Relaxed structures from a DFT study of the Σ7 (111) twist grain boundary in fluorite NiSi2

They can include metastable forms and reference structures, such as a clean host or a free molecule. Learned potentials proposed many of the starting structures, and made any amorphous part.

One form of the boundary (63 Ni and 126 Si atoms), relaxed in r2SCAN:
189
Lattice="10.0765 0 -0.0083 5.0382 8.7265 -0.0039 -2.8381 3.2724 28.6576" pbc="T T T"
Si 6.105 0.198 0.757
Si 2.535 1.448 0.788
Si 5.426 3.913 0.767
Si 11.863 5.196 0.802
Si 8.287 6.486 0.754
Si 4.662 7.69 0.768
Si 8.999 2.7 0.857
Ni 6.123 6.02 1.422
Ni 3.273 3.537 1.523
Ni 12.567 7.28 1.55
Ni 0.37 1.006 1.562
Ni 6.842 2.232 1.587
Ni 9.686 4.827 1.563
Ni 9.021 8.546 1.592
Si 11.159 3.128 2.216
Si 7.523 4.362 2.295
Si 3.982 5.63 2.279
Si 6.851 8.063 2.305
Si 8.296 0.593 2.406
Si 4.691 1.889 2.417
Si 10.422 6.871 2.418
Si 6.124 6.019 3.801
Si 3.292 3.569 3.929
Si 12.567 7.268 3.936
Si 0.383 0.966 3.952
Si 6.855 2.246 3.956
Si 9.663 4.803 3.951
Si 9.02 8.546 3.958
Ni 1.086 3.114 4.409
Ni 7.48 4.338 4.536
Ni 3.989 5.683 4.521
Ni 6.901 8.028 4.548
Ni 8.311 0.565 4.742
Ni 4.709 1.918 4.757
Ni 10.393 6.862 4.759
Si 2.471 1.45 5.288
Si 9.027 2.739 5.279
Si 11.915 5.146 5.285
Si 11.166 8.938 5.452
Si 5.357 4.125 5.584
Si 8.157 6.306 5.582
Si 4.854 7.622 5.582
Si 5.363 2.088 7.191
Si 9.897 7.304 7.193
Si 13.193 8.616 7.189
Si 6.127 5.998 7.325
Si 1.838 1.059 7.494
Si 9.032 3.461 7.493
Si 2.474 4.756 7.493
Ni 4.713 4.293 8.024
Ni 8.312 5.634 8.021
Ni 5.355 8.074 8.021
Ni 7.485 1.861 8.234
Ni 11.938 6.898 8.235
Ni 9.034 9.248 8.239
Ni 1.088 3.092 8.371
Si -0.413 1.405 8.832
Si 3.297 2.634 8.838
Si 6.861 3.952 8.82
Si 10.456 5.236 8.834
Si 3.983 6.39 8.823
Si 7.536 7.661 8.821
Si 11.165 8.912 8.972
Si 4.7 4.322 10.363
Si 8.293 5.605 10.361
Si 5.386 8.073 10.361
Si 7.534 1.835 10.476
Si 11.893 6.865 10.477
Si 9.03 9.302 10.48
Si 1.089 3.091 10.564
Ni -0.377 1.4 11.23
Ni 3.285 2.668 11.234
Ni 6.852 3.953 11.192
Ni 10.434 5.206 11.231
Ni 3.991 6.396 11.196
Ni 7.538 7.652 11.194
Ni 11.166 8.91 11.351
Si 5.428 2.282 12.016
Si 9 3.513 11.963
Si 2.536 4.755 11.965
Si 6.127 6 11.991
Si 9.698 7.254 12.015
Si 3.256 8.465 12.016
Si 6.843 9.732 11.964
Si 6.838 3.938 13.527
Si 3.985 6.415 13.528
Si 7.556 7.647 13.527
Si 3.26 2.666 13.555
Si 10.446 5.185 13.553
Si 11.165 8.909 13.627
Si 4.672 10.148 13.552
Ni 8.992 3.523 14.292
Ni 2.548 4.756 14.294
Ni 6.126 6 14.328
Ni 6.837 9.72 14.292
Ni 5.415 2.28 14.363
Ni 9.704 7.244 14.361
Ni 3.261 8.477 14.363
Si 1.088 3.091 15.028
Si 7.581 1.851 15.103
Si 4.697 4.353 15.128
Si 8.268 5.585 15.127
Si 1.807 6.815 15.102
Si 5.415 8.061 15.128
Si 8.992 9.333 15.1
Si 8.997 3.534 16.639
Si 2.555 4.746 16.64
Si 6.825 9.718 16.639
Si 5.41 2.268 16.691
Si 6.126 5.999 16.664
Si 9.717 7.244 16.69
Si 3.253 8.486 16.692
Ni 1.087 3.09 17.304
Ni 1.819 6.794 17.424
Ni 8.968 9.332 17.421
Ni 12.63 10.599 17.425
Ni 4.715 4.348 17.461
Ni 8.262 5.604 17.46
Ni 5.401 8.047 17.463
Si 11.164 8.908 18.091
Si 3.222 2.698 18.175
Si 0.36 5.135 18.178
Si 4.719 10.164 18.179
Si 6.866 3.926 18.294
Si 3.959 6.395 18.294
Si 7.553 7.678 18.292
Si 1.088 3.088 19.683
Si 4.717 4.338 19.834
Si 8.27 5.61 19.832
Si 1.797 6.764 19.821
Si 5.392 8.048 19.836
Si 8.956 9.366 19.817
Si 12.666 10.594 19.823
Ni 11.165 8.908 20.285
Ni 3.219 2.751 20.416
Ni 0.315 5.102 20.42
Ni 4.768 10.139 20.422
Ni 6.898 3.926 20.634
Ni 3.941 6.366 20.634
Ni 7.539 7.707 20.631
Si 9.779 7.244 21.162
Si 3.221 8.539 21.162
Si 10.415 10.94 21.161
Si 6.126 6.002 21.331
Si -0.94 3.384 21.466
Si 2.356 4.696 21.463
Si 6.89 9.912 21.464
Si 7.399 4.378 23.073
Si 4.095 5.694 23.073
Si 6.896 7.874 23.071
Si 1.087 3.061 23.203
Si 0.338 6.853 23.37
Si 3.226 9.261 23.376
Si 9.781 10.55 23.367
Ni 1.86 5.138 23.896
Ni 7.543 10.082 23.898
Ni 3.942 11.435 23.913
Ni 5.352 3.971 24.107
Ni 8.264 6.317 24.134
Ni 4.773 7.662 24.119
Ni 11.167 8.886 24.246
Si 3.233 3.454 24.698
Si -0.315 4.731 24.719
Si 2.59 7.197 24.704
Si 8.961 8.431 24.726
Si 5.398 9.753 24.699
Si 11.87 11.033 24.704
Si 6.129 5.981 24.854
Si 1.831 5.129 26.237
Si 7.562 10.111 26.238
Si 3.957 11.407 26.25
Si 5.402 3.937 26.35
Si 8.271 6.37 26.376
Si 4.73 7.638 26.36
Si 1.094 8.872 26.44
Ni 3.232 3.453 27.064
Ni -0.314 4.72 27.105
Ni 2.566 7.172 27.092
Ni 8.98 8.463 27.132
Ni 5.411 9.767 27.069
Ni 11.883 10.994 27.093
Ni 6.13 5.98 27.234
Si 3.254 9.3 27.798
Si 7.591 4.31 27.887
Si 3.966 5.513 27.901
Si 0.39 6.804 27.854
Si 6.827 8.087 27.888
Si 9.718 10.552 27.867
Si 6.147 11.802 27.898

One form of the boundary (63 Ni and 126 Si atoms), relaxed in r2SCAN:
189
Lattice="10.0765 0 0.0015 5.0382 8.7265 -0.0023 -1.4541 0.8235 28.6528" pbc="T T T"
Si 9.325 0.822 0.826
Si 5.762 2.061 0.777
Si 2.142 3.326 0.803
Si 8.637 4.587 0.785
Si 5.067 5.805 0.768
Si 11.499 7.054 0.783
Si 7.936 8.331 0.751
Ni 12.993 5.408 1.521
Ni 5.779 7.894 1.455
Ni 7.15 0.397 1.591
Ni 3.614 1.689 1.553
Ni 10.046 2.894 1.562
Ni 6.491 4.116 1.552
Ni 9.334 6.678 1.561
Si 10.801 4.995 2.222
Si 1.444 1.227 2.296
Si 7.17 6.23 2.304
Si 13.705 7.493 2.295
Si 7.911 2.459 2.409
Si 4.334 3.756 2.391
Si 10.04 8.735 2.418
Si 5.76 7.89 3.821
Si 3.61 1.69 3.938
Si 6.49 4.122 3.938
Si 2.921 5.442 3.927
Si 9.29 6.669 3.945
Si 7.152 0.407 3.959
Si 10.08 2.846 3.951
Ni 10.794 4.988 4.415
Ni 1.49 1.185 4.538
Ni 7.113 6.206 4.546
Ni 13.699 7.552 4.537
Ni 7.933 2.436 4.748
Ni 4.342 3.785 4.727
Ni 10.007 8.73 4.758
Si 2.106 3.324 5.283
Si 8.659 4.609 5.285
Si 11.539 7.021 5.285
Si 5.747 2.08 5.451
Si 9.524 0.775 5.581
Si 4.991 5.987 5.586
Si 7.775 8.182 5.586
Si 4.482 0.466 7.19
Si 7.781 1.776 7.191
Si 4.992 3.965 7.179
Si 5.754 7.88 7.324
Si 1.463 2.946 7.489
Si 8.66 5.35 7.493
Si 12.179 6.64 7.491
Ni 10.017 1.23 8.016
Ni 4.342 6.173 8.021
Ni 7.937 7.523 8.028
Ni 3.618 2.412 8.236
Ni 7.113 3.75 8.231
Ni 11.562 8.782 8.232
Ni 10.794 4.978 8.367
Si 2.122 0.825 8.824
Si 9.293 3.29 8.828
Si 2.923 4.521 8.845
Si 6.488 5.838 8.824
Si 10.082 7.12 8.834
Si 13.685 8.27 8.819
Si 5.752 2.073 8.961
Si 10.05 1.224 10.358
Si 4.329 6.205 10.36
Si 7.919 7.496 10.366
Si 3.617 2.469 10.477
Si 7.167 3.727 10.473
Si 11.512 8.749 10.474
Si 10.796 4.974 10.561
Ni 2.125 0.821 11.201
Ni 9.337 3.278 11.22
Ni 2.912 4.559 11.247
Ni 6.481 5.844 11.201
Ni 10.057 7.083 11.232
Ni 13.684 8.272 11.19
Ni 5.756 2.077 11.331
Si 4.293 0.417 11.996
Si 7.921 1.623 11.999
Si 1.435 2.9 11.982
Si 5.056 4.169 12.017
Si 8.63 5.385 11.962
Si 12.23 6.639 11.983
Si 5.747 7.894 11.986
Si 2.151 0.819 13.534
Si 9.352 3.293 13.542
Si 6.464 5.834 13.534
Si 13.674 8.292 13.524
Si 5.758 2.078 13.604
Si 2.89 4.565 13.569
Si 10.06 7.055 13.553
Ni 7.924 1.631 14.327
Ni 1.442 2.897 14.326
Ni 8.616 5.367 14.289
Ni 12.223 6.643 14.328
Ni 5.741 7.909 14.326
Ni 9.352 9.133 14.324
Ni 5.049 4.173 14.364
Si 7.907 7.461 15.05
Si -0.009 1.248 15.129
Si 3.605 2.485 15.1
Si 7.201 3.705 15.12
Si 10.775 4.975 15.084
Si 4.313 6.247 15.111
Si 11.514 8.721 15.119
Si 8.609 5.371 16.636
Si 7.918 1.646 16.667
Si 1.435 2.9 16.671
Si 5.035 4.155 16.691
Si 12.23 6.64 16.672
Si 5.744 7.917 16.654
Si 9.372 9.123 16.657
Ni 7.908 7.462 17.323
Ni 3.608 2.457 17.421
Ni 10.753 4.98 17.406
Ni 4.328 6.262 17.434
Ni -0.019 1.268 17.463
Ni 7.184 3.696 17.452
Ni 11.54 8.719 17.452
Si 2.869 4.565 18.093
Si 2.153 0.791 18.179
Si 6.498 5.813 18.18
Si 10.048 7.071 18.176
Si 5.746 2.044 18.287
Si 9.336 3.335 18.293
Si 3.615 8.316 18.295
Si 7.913 7.467 19.693
Si -0.02 1.27 19.835
Si 3.583 2.42 19.819
Si 7.177 3.702 19.829
Si 10.742 5.018 19.808
Si 4.372 6.25 19.825
Si 11.543 8.715 19.83
Ni 2.871 4.562 20.286
Ni 2.103 0.758 20.422
Ni 6.552 5.79 20.422
Ni 10.047 7.128 20.418
Ni 5.727 2.017 20.625
Ni 9.323 3.367 20.633
Ni 3.648 8.31 20.637
Si 1.486 2.9 21.162
Si 5.005 4.19 21.161
Si 12.202 6.594 21.164
Si 7.911 1.659 21.329
Si 8.673 5.575 21.474
Si 5.884 7.764 21.463
Si 9.183 9.074 21.464
Si 5.89 1.358 23.068
Si 8.674 3.553 23.067
Si 4.14 8.764 23.072
Si 7.918 7.46 23.202
Si 2.126 2.518 23.369
Si 5.006 4.931 23.368
Si 11.558 6.216 23.37
Ni 3.658 0.81 23.895
Ni 9.323 5.755 23.927
Ni 5.732 7.104 23.906
Ni -0.034 1.988 24.117
Ni 6.552 3.334 24.107
Ni 12.175 8.354 24.116
Ni 2.871 4.552 24.239
Si 4.375 2.871 24.708
Si 10.744 4.098 24.726
Si 7.174 5.418 24.715
Si 3.585 6.694 24.703
Si 10.055 7.85 24.715
Si 6.513 9.133 24.694
Si 7.905 1.65 24.832
Si 3.625 0.805 26.235
Si 5.754 7.081 26.244
Si 6.495 3.31 26.349
Si 9.331 5.784 26.262
Si -0.041 2.047 26.358
Si 2.863 4.545 26.432
Si 12.221 8.313 26.357
Ni 4.331 2.861 27.093
Ni 0.672 4.132 27.132
Ni 7.174 5.424 27.101
Ni 3.619 6.646 27.091
Ni 10.051 7.851 27.1
Ni 6.515 9.143 27.063
Ni 7.886 1.645 27.199
Si 4.34 8.718 27.827
Si 5.729 1.209 27.903
Si 2.165 2.486 27.87
Si 8.598 3.734 27.886
Si 5.028 4.953 27.868
Si 11.522 6.214 27.85
Si 7.903 7.478 27.877

One form of the boundary (63 Ni and 126 Si atoms), relaxed in r2SCAN:
189
Lattice="10.0765 0 -0.0002 5.0382 8.7265 -0.0025 -0.7113 -3.1149 28.6962" pbc="T T T"
Si 6.103 0.199 0.754
Si 2.547 1.458 0.795
Si 8.998 2.704 0.835
Si 5.438 3.913 0.766
Si 11.85 5.188 0.788
Si 8.276 6.482 0.757
Si 4.662 7.684 0.779
Ni 10.45 1.008 1.528
Ni 3.29 3.556 1.545
Ni 6.114 6.014 1.456
Ni 12.559 7.269 1.533
Ni 6.848 2.232 1.59
Ni 9.67 4.825 1.571
Ni 9.021 8.542 1.597
Si 11.158 3.126 2.189
Si 7.515 4.358 2.326
Si 3.977 5.644 2.314
Si 6.85 8.065 2.299
Si 8.302 0.592 2.368
Si 4.694 1.884 2.418
Si 10.417 6.864 2.413
Si 6.126 6.028 3.846
Si 10.487 1.004 3.874
Si 3.308 3.573 3.937
Si 12.547 7.285 3.884
Si 3.987 -0.186 3.966
Si 6.865 2.246 3.961
Si 9.635 4.811 3.954
Ni 11.166 3.112 4.378
Ni 6.918 8.029 4.547
Ni 7.46 4.343 4.584
Ni 3.976 5.721 4.596
Ni 8.348 0.557 4.7
Ni 4.709 1.917 4.772
Ni 10.401 6.861 4.77
Si 2.466 1.446 5.304
Si 9.042 2.733 5.282
Si 11.863 5.12 5.259
Si 6.128 0.214 5.442
Si 5.367 4.06 5.609
Si 8.173 6.301 5.624
Si 4.936 7.853 5.578
Si 3.947 6.127 6.835
Si 8.02 -0.035 7.09
Si 5.301 2.058 7.209
Si 9.911 7.223 7.205
Si 1.783 0.946 7.492
Si 8.973 3.382 7.517
Si 12.339 4.476 7.454
Ni 0.197 -0.716 8.004
Ni 4.576 4.253 8.012
Ni 8.354 5.576 8.012
Ni 3.969 0.439 8.218
Ni 7.396 1.83 8.247
Ni 12.048 6.775 8.158
Ni 11.077 2.923 8.425
Si 6.778 3.978 8.724
Si 7.461 7.54 8.741
Si 6.108 0.074 8.929
Si 9.559 1.304 8.864
Si 3.25 2.531 8.879
Si 10.435 5.144 8.851
Si 4.038 6.329 9.131
Si 8.26 5.536 10.338
Si 0.357 -0.722 10.373
Si 4.694 4.237 10.369
Si 3.962 0.488 10.46
Si 7.518 1.771 10.475
Si 11.909 6.765 10.454
Si 11.153 2.999 10.609
Ni 2.485 -1.139 11.202
Ni 6.836 3.873 11.19
Ni 10.435 5.13 11.229
Ni 6.115 0.084 11.292
Ni 9.685 1.311 11.259
Ni 3.288 2.599 11.263
Ni 14.058 6.318 11.347
Si 8.264 -0.326 12.037
Si 1.806 0.939 11.995
Si 5.429 2.179 12.025
Si 8.982 3.439 11.968
Si 12.592 4.664 12.031
Si 6.143 5.919 12.017
Si 9.683 7.172 12.003
Si 2.525 -1.149 13.542
Si 6.83 3.856 13.535
Si 6.117 0.099 13.59
Si 9.708 1.333 13.573
Si 3.265 2.599 13.589
Si 10.432 5.095 13.564
Si 14.045 6.327 13.616
Ni 1.815 0.937 14.326
Ni 8.979 3.418 14.311
Ni 6.139 5.925 14.344
Ni 9.721 7.165 14.345
Ni 8.264 -0.322 14.352
Ni 5.424 2.185 14.385
Ni 12.587 4.667 14.369
Si 0.358 -0.724 15.08
Si 3.97 0.509 15.132
Si 11.138 3.005 15.106
Si 4.695 4.271 15.122
Si 8.286 5.505 15.106
Si 7.573 1.747 15.16
Si 11.878 6.753 15.153
Si 4.72 -1.569 16.692
Si 8.26 -0.315 16.679
Si 1.811 0.94 16.664
Si 5.421 2.165 16.727
Si 8.973 3.425 16.671
Si 12.597 4.665 16.701
Si 6.139 5.93 16.658
Ni 0.345 -0.715 17.348
Ni 11.114 3.005 17.433
Ni 4.718 4.292 17.437
Ni 8.288 5.519 17.404
Ni 3.967 0.474 17.467
Ni 7.567 1.731 17.505
Ni 11.918 6.742 17.493
Si 3.249 2.604 18.086
Si 2.494 -1.161 18.242
Si 6.885 3.833 18.22
Si 10.441 5.116 18.236
Si 9.709 1.367 18.326
Si 14.045 6.326 18.323
Si 6.143 0.068 18.358
Si 10.365 -0.726 19.564
Si 3.967 0.46 19.844
Si 11.153 3.073 19.816
Si 4.843 4.3 19.831
Si 8.294 5.53 19.766
Si 6.942 -1.937 19.955
Si 7.625 1.626 19.972
Ni 3.326 2.681 20.27
Ni 7.007 3.773 20.449
Ni 2.354 -1.172 20.537
Ni 10.434 5.165 20.478
Ni 6.049 0.028 20.683
Ni 9.827 1.351 20.683
Ni 14.206 6.32 20.692
Si 2.063 1.128 21.241
Si 5.429 2.221 21.179
Si 12.62 4.658 21.203
Si 4.492 -1.619 21.491
Si 9.101 3.546 21.486
Si 6.382 5.638 21.606
Si 10.456 -0.524 21.861
Si 9.467 -2.249 23.118
Si 6.23 -0.697 23.071
Si 9.036 1.543 23.086
Si 8.275 5.39 23.253
Si 2.54 0.483 23.436
Si 5.361 2.871 23.413
Si 11.937 4.158 23.391
Ni 4.002 -1.258 23.925
Ni 9.694 3.687 23.923
Ni 6.055 5.046 23.995
Ni 7.485 -2.426 24.148
Ni 10.427 -0.117 24.099
Ni 6.942 1.261 24.111
Ni 3.237 2.491 24.317
Si 4.768 0.792 24.741
Si 7.538 3.358 24.734
Si 10.415 5.789 24.729
Si 1.855 -1.681 24.812
Si 8.277 -0.424 24.85
Si 11.095 2.03 24.759
Si 3.915 4.599 24.822
Si 3.985 -1.261 26.283
Si 9.709 3.72 26.277
Si 6.101 5.012 26.327
Si 7.553 -2.461 26.397
Si 10.425 -0.04 26.381
Si 6.888 1.246 26.369
Si 3.245 2.477 26.506
Ni 5.382 -2.938 27.098
Ni 4.732 0.778 27.125
Ni 7.555 3.372 27.105
Ni 1.844 -1.665 27.163
Ni 8.289 -0.41 27.239
Ni 11.113 2.047 27.151
Ni 3.953 4.596 27.167
Si 9.741 -2.081 27.916
Si 6.127 -0.878 27.938
Si 2.553 0.416 27.907
Si 8.965 1.691 27.929
Si 5.405 2.9 27.861
Si 11.856 4.146 27.9
Si 8.3 5.405 27.941

One form of the boundary (63 Ni and 126 Si atoms), relaxed in r2SCAN:
189
Lattice="10.0765 0 0.0068 5.0382 8.7265 0.0007 -1.7087 -4.141 28.822" pbc="T T T"
Ni 0 0 0
Ni 5.75 4.977 0.026
Ni 12.256 6.242 0.037
Ni 8.642 7.45 0.033
Si 4.315 0.832 0.726
Si 7.217 3.337 0.739
Si 10.785 2.079 0.792
Si 3.585 4.551 0.789
Si 10.092 5.8 0.812
Si 6.478 7.061 0.791
Si 12.947 8.34 0.775
Si 10.08 -0.011 2.348
Si 6.481 1.266 2.302
Si 2.838 2.487 2.317
Si 9.371 3.746 2.315
Si 5.736 4.998 2.344
Si 12.239 6.234 2.377
Si 8.659 7.464 2.358
Ni 4.307 0.846 3
Ni 7.215 3.36 3.012
Ni 7.9 -0.382 3.099
Ni 10.747 2.073 3.138
Ni 3.576 4.531 3.115
Ni 6.51 7.056 3.121
Ni 10.093 5.793 3.156
Si 5.062 2.888 3.838
Si 4.306 6.651 3.785
Si 2.182 0.431 3.857
Si 10.771 7.92 3.87
Si 8.606 1.66 4.038
Si 11.523 4.127 3.98
Si 7.936 5.408 3.965
Si 7.269 3.286 5.271
Si 4.321 0.856 5.373
Si 10.714 2.07 5.509
Si 3.632 4.503 5.495
Si 6.54 7.083 5.529
Si 7.921 -0.301 5.566
Si 10.131 5.802 5.558
Ni 4.32 6.641 5.977
Ni 5.72 -0.782 6.128
Ni 2.186 0.501 6.107
Ni 5.137 2.865 6.086
Ni 11.587 4.108 6.325
Ni 7.982 5.428 6.327
Si 10.084 -0.027 6.81
Si 9.414 3.595 6.919
Si 5.66 5.012 6.902
Si 12.272 6.298 6.855
Si 8.598 7.639 7.142
Si 3.079 2.462 7.157
Si 6.18 1.129 7.38
Ni 7.225 3.315 7.45
Si 11.277 3.436 8.784
Si 8.485 5.689 8.814
Si 4.222 0.85 8.939
Si 0.52 -0.416 9.068
Si 7.872 2.057 9.112
Si 4.932 4.646 9.106
Si 12.147 6.999 9.097
Ni 2.792 -0.854 9.617
Ni 3.437 2.924 9.636
Ni 6.388 0.408 9.764
Ni 9.996 1.71 9.848
Ni 10.596 5.393 9.833
Ni 7.091 4.128 9.877
Ni 4.2 6.657 10.01
Si 2.051 1.234 10.415
Si 4.916 -1.251 10.455
Si 8.546 0.022 10.532
Si 5.605 2.495 10.484
Si 12.773 4.971 10.473
Si 6.404 6.231 10.473
Si 9.241 3.741 10.596
Si 2.762 -0.83 11.975
Si 3.459 2.918 11.989
Si 6.35 0.411 12.062
Si 9.958 1.688 12.104
Si 7.094 4.161 12.119
Si 10.643 5.39 12.088
Si 4.192 6.651 12.21
Ni 4.897 -1.242 12.825
Ni 2.053 1.249 12.803
Ni 5.621 2.494 12.825
Ni 8.503 0.033 12.91
Ni 9.23 3.739 12.948
Ni 12.799 4.958 12.877
Ni 6.395 6.249 12.884
Si 7.051 -1.664 13.612
Si 0.612 -0.393 13.616
Si 4.19 0.831 13.578
Si 4.913 4.57 13.597
Si 7.779 2.093 13.662
Si 11.384 3.306 13.663
Si 8.533 5.825 13.661
Si 4.892 -1.248 15.16
Si 8.513 0.007 15.225
Si 2.041 1.27 15.159
Si 5.646 2.484 15.16
Si 9.235 3.745 15.244
Si 12.813 4.97 15.206
Si 6.374 6.24 15.21
Ni 7.031 -1.672 15.938
Ni 0.626 -0.381 15.945
Ni 4.195 0.838 15.873
Ni 4.923 4.544 15.912
Ni 7.804 2.083 15.997
Ni 11.373 3.328 16.018
Ni 8.528 5.819 15.997
Si 9.233 -2.075 16.612
Si 2.782 -0.814 16.734
Si 6.331 0.416 16.703
Si 3.468 2.889 16.718
Si 9.966 1.658 16.833
Si 7.075 4.166 16.759
Si 10.663 5.407 16.846
Si 4.184 0.835 18.226
Si 7.021 -1.654 18.349
Si 0.653 -0.394 18.348
Si 7.821 2.081 18.338
Si 4.88 4.555 18.289
Si 11.375 3.342 18.407
Si 8.509 5.828 18.367
Ni 9.226 -2.08 18.812
Ni 6.334 0.449 18.945
Ni 2.83 -0.817 18.988
Ni 3.429 2.867 18.973
Ni 7.037 4.168 19.058
Ni 9.989 1.653 19.186
Ni 10.633 5.43 19.205
Si 1.278 -2.422 19.725
Si 8.493 -0.07 19.716
Si 5.553 2.519 19.71
Si 12.906 4.993 19.754
Si 9.203 3.726 19.883
Si 4.94 -1.112 20.008
Si 2.148 1.141 20.038
Ni 6.2 1.261 21.372
Si 7.245 3.448 21.442
Si 4.828 -3.063 21.68
Si 10.347 2.114 21.664
Si 7.765 -0.436 21.92
Si 4.012 0.982 21.903
Si 1.154 -1.721 21.967
Si 3.341 4.604 22.012
Ni 5.443 -0.851 22.495
Ni 1.838 0.469 22.496
Ni 8.288 1.711 22.736
Ni 11.239 4.076 22.715
Ni 7.706 5.358 22.694
Ni 9.105 -2.064 22.845
Si 6.886 -2.507 23.293
Si 3.295 -1.226 23.264
Si 9.793 0.073 23.327
Si 2.711 2.507 23.313
Si 5.505 4.878 23.256
Si 9.105 3.72 23.449
Si 6.156 1.29 23.551
Si 1.902 0.449 24.842
Si 4.819 2.916 24.784
Si 5.489 -0.832 24.856
Si 2.654 -3.344 24.952
Si 9.12 -2.074 25.037
Si 8.363 1.689 24.984
Si 11.244 4.146 24.965
Ni 6.915 -2.479 25.701
Ni 3.333 -1.217 25.666
Ni 9.849 0.046 25.707
Ni 2.678 2.504 25.684
Ni 5.525 4.958 25.723
Ni 6.211 1.216 25.81
Ni 9.119 3.731 25.822
Si 1.186 -1.657 26.445
Si 4.766 -2.888 26.464
Si 7.689 -0.422 26.478
Si 4.054 0.831 26.507
Si 10.588 2.089 26.505
Si 6.945 3.311 26.519
Si 3.345 4.588 26.474
Si 0.479 -3.763 28.047
Si 6.947 -2.485 28.031
Si 3.333 -1.224 28.01
Si 9.841 0.026 28.033
Si 2.641 2.498 28.03
Si 6.208 1.24 28.083
Si 9.11 3.745 28.096
Ni 4.784 -2.873 28.789
Ni 1.169 -1.665 28.785
Ni 7.675 -0.401 28.796
